Relaxed structures: P213 CoSi(110) on Pnma YAlO3(001)

3 cells of CoSi(110) on 2 of YAlO3(001), with [1-11] along [010]; the film is strained by −0.9% and −2.9% in the plane and +1.7% along its normal. The learned potential PET-MAD placed the film on the substrate, for up to three pairs of terminations. DFT then relaxed up to 6 Å on each side of the interface, with the rest of the substrate held and the rest of the film rigid, and the same atoms of each slab alone.

The interface (28 Al, 48 Co, 84 O, 48 Si and 28 Y atoms), relaxed in r2SCAN+rVV10:
236
Lattice="0 7.3587 0 -10.6164 0 0 0 0 44.8" pbc="T T F"
O -8.899 0.129 7.048
O -3.591 0.129 7.048
O -8.899 3.551 7.046
O -3.59 3.551 7.046
O -10.599 5.519 7.588
O -5.291 5.519 7.588
Y -7.851 1.843 7.884
Y -2.543 1.843 7.884
Y -8.189 5.521 7.854
Y -2.881 5.521 7.854
Al -10.458 3.725 8.01
Al -5.15 3.725 8.01
Al -10.459 7.313 8.011
Al -5.151 7.313 8.011
O -5.518 1.84 8.081
O -0.21 1.84 8.081
O -6.829 3.954 8.973
O -1.521 3.954 8.973
O -6.828 7.083 8.975
O -1.52 7.083 8.975
O -9.535 3.957 9.564
O -4.227 3.957 9.564
O -9.534 7.078 9.562
O -4.226 7.078 9.562
O -8.104 1.839 10.096
O -2.796 1.839 10.096
Y -5.6 5.519 10.442
Y -0.292 5.519 10.442
Al -7.952 0.001 10.528
Al -2.644 0.001 10.528
Al -7.952 3.677 10.528
Al -2.644 3.677 10.528
Y -10.363 1.84 10.582
Y -5.055 1.84 10.582
O -7.826 5.518 10.953
O -2.518 5.518 10.953
O -6.411 0.337 11.6
O -1.103 0.337 11.6
O -6.411 3.342 11.6
O -1.103 3.342 11.6
O -9.051 0.328 12.07
O -3.743 0.328 12.07
O -9.051 3.351 12.07
O -3.743 3.351 12.07
O -10.505 5.519 12.685
O -5.197 5.519 12.685
Al -5.308 0 13.114
Al 0 0 13.114
Y -7.686 1.84 13.054
Y -2.378 1.84 13.054
Al -5.308 3.679 13.114
Al 0 3.679 13.114
Y -8.239 5.519 13.175
Y -2.93 5.519 13.175
O -5.419 1.84 13.544
O -0.111 1.84 13.544
O -6.864 4.001 14.181
O -1.556 4.001 14.181
O -6.864 7.037 14.181
O -1.556 7.037 14.181
O -9.518 4.001 14.632
O -4.21 4.001 14.632
O -9.518 7.037 14.632
O -4.21 7.037 14.632
O -8.073 1.84 15.269
O -2.765 1.84 15.269
Y -5.585 5.519 15.638
Y -0.276 5.519 15.638
Al -7.962 0 15.698
Al -2.654 0 15.698
Al -7.962 3.679 15.698
Al -2.654 3.679 15.698
Y -10.34 1.84 15.759
Y -5.032 1.84 15.759
O -7.851 5.519 16.128
O -2.543 5.519 16.128
O -6.406 0.322 16.765
O -1.098 0.322 16.765
O -6.406 3.357 16.765
O -1.098 3.357 16.765
O -9.06 0.322 17.216
O -3.752 0.322 17.216
O -9.06 3.357 17.216
O -3.752 3.357 17.216
O -10.505 5.519 17.853
O -5.197 5.519 17.853
Y -7.686 1.84 18.222
Y -2.378 1.84 18.222
Al -5.308 0 18.282
Al 0 0 18.282
Al -5.308 3.679 18.282
Al 0 3.679 18.282
Y -8.239 5.519 18.343
Y -2.93 5.519 18.343
O -5.419 1.84 18.712
O -0.111 1.84 18.712
O -6.877 3.992 19.329
O -1.566 4.004 19.325
O -6.884 7.039 19.312
O -1.557 7.034 19.341
O -9.515 3.989 19.806
O -4.208 3.99 19.817
O -4.206 7.049 19.836
O -9.517 7.053 19.813
O -2.763 1.835 20.435
O -8.107 1.84 20.461
Y -5.6 5.517 20.749
Y -0.296 5.515 20.767
Al -7.954 0.016 20.853
Al -2.634 0.02 20.921
Y -10.354 1.836 20.888
Y -4.989 1.88 20.95
Al -7.967 3.664 20.864
Al -2.627 3.66 20.902
O -7.88 5.524 21.252
O -2.529 5.52 21.312
O -6.362 0.293 21.802
O -1.016 3.408 21.803
O -1.037 0.274 21.858
O -6.405 3.421 21.872
O -3.699 3.366 22.445
O -9.059 0.302 22.511
O -9.08 3.353 22.494
O -3.642 0.311 22.552
O -5.165 5.536 22.966
O -10.429 5.513 23.068
Al -5.328 0.008 23.299
Al -0.108 0.003 23.337
Al -0.142 3.677 23.342
Al -5.367 3.708 23.394
Y -8.241 5.495 23.41
Y -7.675 1.835 23.545
Y -2.924 5.502 23.541
O -5.362 1.849 23.687
O -0.096 1.804 24.023
Y -2.772 1.964 24.056
O -6.905 7.082 24.229
O -1.626 3.879 24.335
O -7.036 3.925 24.363
O -1.418 6.923 24.531
Si -10.103 2.199 25.699
Si -4.299 4.275 25.78
Si -6.694 7.232 25.895
Si -7.732 3.815 25.995
Si -0.99 6.342 26.133
Co -0.898 3.95 26.208
Si -4.548 1.293 26.421
Co -4.598 6.471 26.412
Co -8.078 1.617 26.453
Co -9.378 5.326 26.813
Co -2.449 0.488 27.098
Co -5.851 2.954 27.109
Co -10.324 0.523 27.202
Co -3.254 2.958 27.261
Co -6.783 5.451 27.273
Co -2.603 5.417 27.698
Si -1.218 2.23 27.765
Si -8.327 7.099 27.809
Co -9.73 2.981 27.912
Co -6.184 0.542 28.017
Si -4.77 4.74 28.023
Si -0.46 4.72 28.348
Si -7.554 2.28 28.513
Si -3.989 7.13 28.517
Si -8.421 4.703 28.81
Si -1.305 7.152 28.839
Si -4.834 2.248 28.935
Si -9.847 1.325 29.437
Si -2.725 3.799 29.401
Co -9.844 6.444 29.431
Co -2.743 1.563 29.507
Co -6.327 4.013 29.517
Si -6.329 6.232 29.498
Co -0.633 2.97 30.124
Co -4.155 5.417 30.142
Co -7.722 0.521 30.156
Co -5.038 0.52 30.426
Co -8.602 2.988 30.408
Co -1.49 5.443 30.354
Co -0.846 0.519 31.007
Co -4.386 2.981 31.041
Si -10.081 4.693 31.022
Co -7.955 5.431 31.012
Si -6.534 2.243 31.051
Si -2.977 7.143 31.052
Si -2.225 2.25 31.639
Si -5.764 4.703 31.639
Si -9.303 7.156 31.639
Si -10.177 2.249 32.035
Si -3.1 4.702 32.035
Si -6.639 7.155 32.035
Si -4.535 1.329 32.612
Co -8.073 1.554 32.614
Si -8.073 3.782 32.612
Co -0.995 4.007 32.614
Si -0.996 6.235 32.612
Co -4.534 6.46 32.614
Co -2.404 0.527 33.26
Co -5.943 2.98 33.26
Co -9.482 5.433 33.26
Co -10.345 0.531 33.514
Co -3.267 2.984 33.514
Co -6.806 5.437 33.514
Co -6.165 0.523 34.157
Si -1.207 2.253 34.195
Co -9.704 2.976 34.157
Si -4.746 4.706 34.195
Co -2.627 5.429 34.157
Si -8.285 7.159 34.195
Si -7.539 2.23 34.77
Si -0.461 4.683 34.77
Si -4 7.136 34.77
Si -4.859 2.256 35.132
Si -8.398 4.709 35.132
Si -1.32 7.162 35.132
Co -2.755 1.567 35.661
Co -6.294 4.02 35.661
Co -9.832 6.473 35.661
Si -9.822 1.363 35.877
Si -2.745 3.816 35.877
Si -6.284 6.269 35.877
Co -7.729 0.523 36.403
Co -0.651 2.976 36.403
Co -4.19 5.429 36.403
Co -4.985 0.574 36.592
Co -8.523 3.027 36.592
Co -1.446 5.48 36.592
Co -0.873 0.533 37.229
Co -4.412 2.986 37.229
Co -7.95 5.439 37.229
Si -6.514 2.207 37.281
Si -10.052 4.66 37.281
Si -2.975 7.113 37.281
Si -2.315 2.201 37.819
Si -5.854 4.654 37.819
Si -9.393 7.107 37.819

The strained slab of P213 CoSi(110) alone (48 Co and 48 Si atoms), relaxed in r2SCAN+rVV10:
96
Lattice="0 7.3587 0 -10.6164 0 0 0 0 25.6" pbc="T T F"
Si -10.15 2.377 6.745
Si -3.073 4.83 6.745
Si -6.612 7.283 6.745
Si -4.481 1.354 7.28
Si -8.02 3.807 7.28
Si -0.942 6.26 7.28
Co -8.091 1.583 7.361
Co -1.014 4.036 7.361
Co -4.553 6.489 7.361
Co -2.416 0.463 8.004
Co -5.955 2.916 8.004
Co -9.493 5.369 8.004
Co -10.341 0.562 8.184
Co -3.264 3.015 8.184
Co -6.802 5.468 8.184
Si -1.253 2.226 8.774
Si -4.792 4.679 8.774
Si -8.331 7.132 8.774
Co -6.177 0.527 8.908
Co -9.715 2.98 8.908
Co -2.638 5.433 8.908
Si -7.543 2.256 9.463
Si -0.465 4.709 9.463
Si -4.004 7.162 9.463
Si -4.855 2.269 9.836
Si -8.394 4.722 9.836
Si -1.316 7.175 9.836
Si -9.844 1.326 10.425
Si -2.766 3.779 10.425
Si -6.305 6.232 10.425
Co -2.77 1.561 10.45
Co -6.309 4.014 10.45
Co -9.848 6.467 10.45
Co -7.712 0.523 11.095
Co -0.635 2.976 11.095
Co -4.174 5.429 11.095
Co -5.047 0.54 11.37
Co -8.586 2.993 11.37
Co -1.508 5.445 11.37
Co -0.857 0.533 11.987
Si -6.533 2.247 12.01
Co -4.396 2.986 11.987
Si -10.072 4.7 12.01
Co -7.935 5.439 11.987
Si -2.994 7.153 12.01
Si -2.228 2.257 12.603
Si -5.767 4.71 12.603
Si -9.306 7.163 12.603
Si -10.18 2.256 12.999
Si -3.103 4.709 12.999
Si -6.641 7.162 12.999
Si -4.537 1.336 13.575
Co -8.076 1.561 13.578
Si -8.076 3.789 13.575
Co -0.998 4.014 13.578
Si -0.999 6.242 13.575
Co -4.537 6.467 13.578
Co -2.407 0.534 14.223
Co -5.946 2.987 14.223
Co -9.484 5.44 14.223
Co -10.348 0.538 14.477
Co -3.27 2.991 14.477
Co -6.809 5.444 14.477
Co -6.168 0.53 15.121
Co -9.707 2.983 15.121
Co -2.629 5.436 15.121
Si -1.21 2.26 15.159
Si -4.749 4.713 15.159
Si -8.288 7.166 15.159
Si -7.542 2.237 15.733
Si -0.464 4.689 15.733
Si -4.003 7.142 15.733
Si -4.862 2.263 16.096
Si -8.4 4.716 16.096
Si -1.323 7.168 16.096
Co -2.758 1.574 16.624
Co -6.296 4.027 16.624
Co -9.835 6.48 16.624
Si -9.825 1.37 16.84
Si -2.748 3.823 16.84
Si -6.286 6.276 16.84
Co -7.731 0.53 17.366
Co -0.654 2.983 17.366
Co -4.193 5.436 17.366
Co -4.987 0.581 17.556
Co -8.526 3.034 17.556
Co -1.449 5.487 17.556
Co -0.876 0.54 18.193
Si -6.516 2.214 18.245
Co -4.414 2.993 18.193
Si -10.055 4.667 18.245
Co -7.953 5.446 18.193
Si -2.978 7.12 18.245
Si -2.318 2.208 18.782
Si -5.856 4.661 18.782
Si -9.395 7.114 18.782

The interface (28 Al, 48 Co, 84 O, 48 Si and 28 Y atoms), relaxed in r2SCAN+rVV10:
236
Lattice="0 7.3587 0 -10.6164 0 0 0 0 44.8" pbc="T T F"
O -7.224 0.106 6.907
O -1.916 0.106 6.907
O -8.912 3.605 6.995
O -3.604 3.605 6.995
O -10.472 5.619 7.508
O -5.163 5.619 7.508
Y -8.159 5.644 7.835
Y -2.851 5.644 7.835
Y -7.856 1.975 7.893
Y -2.548 1.975 7.893
Al -5.666 7.308 7.936
Al -0.358 7.308 7.936
Al -10.424 3.791 7.979
Al -5.116 3.791 7.979
O -5.422 1.831 8.101
O -0.114 1.831 8.101
O -6.816 3.99 8.865
O -1.508 3.99 8.865
O -6.749 6.945 9.29
O -1.44 6.945 9.29
O -9.423 7.127 9.321
O -4.115 7.127 9.321
O -9.529 3.94 9.561
O -4.221 3.94 9.561
O -8.046 1.857 10.121
O -2.738 1.857 10.121
Y -10.365 1.824 10.549
Y -5.057 1.824 10.549
Y -5.52 5.529 10.497
Y -0.212 5.529 10.497
Al -7.955 3.687 10.563
Al -2.647 3.687 10.563
Al -7.955 7.352 10.568
Al -2.647 7.352 10.568
O -7.866 5.495 11.01
O -2.558 5.495 11.01
O -6.384 3.365 11.589
O -1.076 3.365 11.589
O -6.432 0.361 11.688
O -1.124 0.361 11.688
O -9.096 0.319 12.033
O -3.788 0.319 12.033
O -9.049 3.343 12.097
O -3.74 3.343 12.097
O -10.505 5.519 12.715
O -5.197 5.519 12.715
Al -5.308 0 13.144
Al 0 0 13.144
Y -7.686 1.84 13.083
Y -2.378 1.84 13.083
Al -5.308 3.679 13.144
Al 0 3.679 13.144
Y -8.239 5.519 13.205
Y -2.93 5.519 13.205
O -5.419 1.84 13.573
O -0.111 1.84 13.573
O -6.864 4.001 14.21
O -1.556 4.001 14.21
O -6.864 7.037 14.21
O -1.556 7.037 14.21
O -9.518 4.001 14.662
O -4.21 4.001 14.662
O -9.518 7.037 14.662
O -4.21 7.037 14.662
O -8.073 1.84 15.299
O -2.765 1.84 15.299
Al -7.962 0 15.728
Al -2.654 0 15.728
Al -7.962 3.679 15.728
Al -2.654 3.679 15.728
Y -5.585 5.519 15.667
Y -0.276 5.519 15.667
Y -10.34 1.84 15.789
Y -5.032 1.84 15.789
O -7.851 5.519 16.157
O -2.543 5.519 16.157
O -6.406 0.322 16.794
O -1.098 0.322 16.794
O -6.406 3.357 16.794
O -1.098 3.357 16.794
O -9.06 0.322 17.246
O -3.752 0.322 17.246
O -9.06 3.357 17.246
O -3.752 3.357 17.246
O -10.505 5.519 17.883
O -5.197 5.519 17.883
Al -5.308 0 18.312
Al 0 0 18.312
Y -7.686 1.84 18.251
Y -2.378 1.84 18.251
Al -5.308 3.679 18.312
Al 0 3.679 18.312
Y -8.239 5.519 18.373
Y -2.93 5.519 18.373
O -5.419 1.84 18.741
O -0.111 1.84 18.741
O -1.579 3.996 19.333
O -6.871 4.013 19.367
O -6.827 7.058 19.447
O -1.548 7.057 19.409
O -4.24 3.972 19.849
O -9.507 7.022 19.794
O -4.218 7.032 19.791
O -9.531 3.97 19.875
O -2.787 1.845 20.454
O -8.031 1.861 20.454
Y -0.317 5.511 20.79
Al -7.965 0.033 20.925
Al -2.724 0.033 20.894
Al -2.676 3.637 20.88
Al -7.939 3.656 20.924
Y -5.554 5.52 20.854
Y -5.139 1.793 20.963
Y -10.369 1.854 20.96
O -2.642 5.502 21.221
O -7.854 5.513 21.296
O -1.058 3.464 21.829
O -6.358 3.431 21.916
O -1.286 0.165 22.117
O -6.537 0.253 22.247
O -9.146 0.419 22.234
O -3.926 0.4 22.286
O -3.748 3.356 22.539
O -8.991 3.382 22.605
O -10.559 5.526 23.07
O -5.067 5.493 23.168
Al -10.51 0.041 23.314
Al -0.072 3.638 23.402
Al -5.402 3.686 23.409
Y -2.774 5.5 23.382
Y -8.163 5.475 23.468
Al -5.224 7.316 23.603
Y -2.556 1.794 23.736
O -0.199 1.799 23.704
Y -7.978 1.741 24.078
O -5.388 1.906 24.095
O -1.657 3.872 24.302
O -6.824 4.027 24.517
O -9.231 7.186 24.556
O -3.432 7.186 24.587
Si -5.214 1.59 25.886
Si -1.659 3.848 26.01
Si -8.796 6.504 26.045
Si -6.564 4.731 26.177
Co -6.594 7.048 26.319
Si -3.101 7.277 26.312
Si -10.082 2.441 26.513
Co -10.1 4.648 26.526
Co -3.105 2.187 26.595
Co -0.955 0.851 27.127
Co -8.007 3.285 27.228
Co -4.497 5.691 27.183
Co -1.802 5.671 27.293
Co -5.34 3.222 27.367
Co -8.859 0.807 27.46
Co -4.726 0.752 28.007
Si -6.833 1.513 27.954
Si -3.322 3.99 27.999
Si -10.421 6.437 27.97
Co -1.161 3.224 28.113
Co -8.24 5.693 28.063
Si -2.54 1.478 28.647
Si -6.095 6.393 28.57
Si -9.599 3.962 28.658
Si -10.481 1.484 29.024
Si -6.919 3.942 29.024
Si -3.409 6.387 28.996
Si -4.836 2.404 29.591
Co -4.846 4.627 29.636
Si -1.299 4.88 29.611
Co -1.319 7.09 29.602
Si -8.371 7.33 29.626
Co -8.378 2.192 29.651
Co -6.24 0.77 30.264
Co -2.704 3.228 30.284
Co -9.787 5.686 30.274
Co -3.586 0.749 30.545
Co -7.116 5.664 30.537
Co -0.048 3.213 30.552
Co -10.019 0.764 31.17
Si -1.535 1.498 31.188
Co -6.471 3.213 31.17
Si -8.606 3.961 31.192
Co -2.934 5.671 31.157
Si -5.072 6.406 31.184
Si -7.842 1.49 31.784
Si -4.303 3.943 31.784
Si -0.764 6.396 31.784
Si -5.178 1.491 32.18
Si -1.639 3.944 32.18
Si -8.716 6.397 32.18
Co -3.073 2.186 32.759
Si -10.151 2.411 32.757
Co -10.151 4.639 32.759
Si -6.612 4.864 32.757
Co -6.612 7.092 32.759
Si -3.074 7.317 32.757
Co -0.943 0.76 33.405
Co -8.021 3.213 33.405
Co -4.482 5.666 33.405
Co -8.884 0.756 33.658
Co -5.345 3.209 33.658
Co -1.806 5.662 33.658
Co -4.705 0.764 34.302
Si -6.824 1.487 34.34
Co -1.166 3.217 34.302
Si -3.285 3.94 34.34
Co -8.243 5.67 34.302
Si -10.363 6.393 34.34
Si -2.539 1.51 34.914
Si -9.617 3.963 34.914
Si -6.078 6.416 34.914
Si -10.476 1.484 35.277
Si -6.937 3.937 35.277
Si -3.398 6.39 35.277
Co -8.371 2.173 35.806
Co -4.833 4.626 35.806
Co -1.294 7.079 35.806
Si -4.823 2.377 36.021
Si -1.284 4.83 36.021
Si -8.361 7.283 36.021
Co -6.268 0.764 36.547
Co -2.729 3.217 36.547
Co -9.806 5.67 36.547
Co -3.524 0.713 36.737
Co -10.601 3.166 36.737
Co -7.062 5.619 36.737
Co -10.028 0.754 37.374
Si -1.514 1.533 37.426
Co -6.489 3.207 37.374
Si -8.591 3.986 37.426
Co -2.951 5.66 37.374
Si -5.053 6.439 37.426
Si -7.931 1.539 37.964
Si -4.393 3.992 37.964
Si -0.854 6.444 37.964
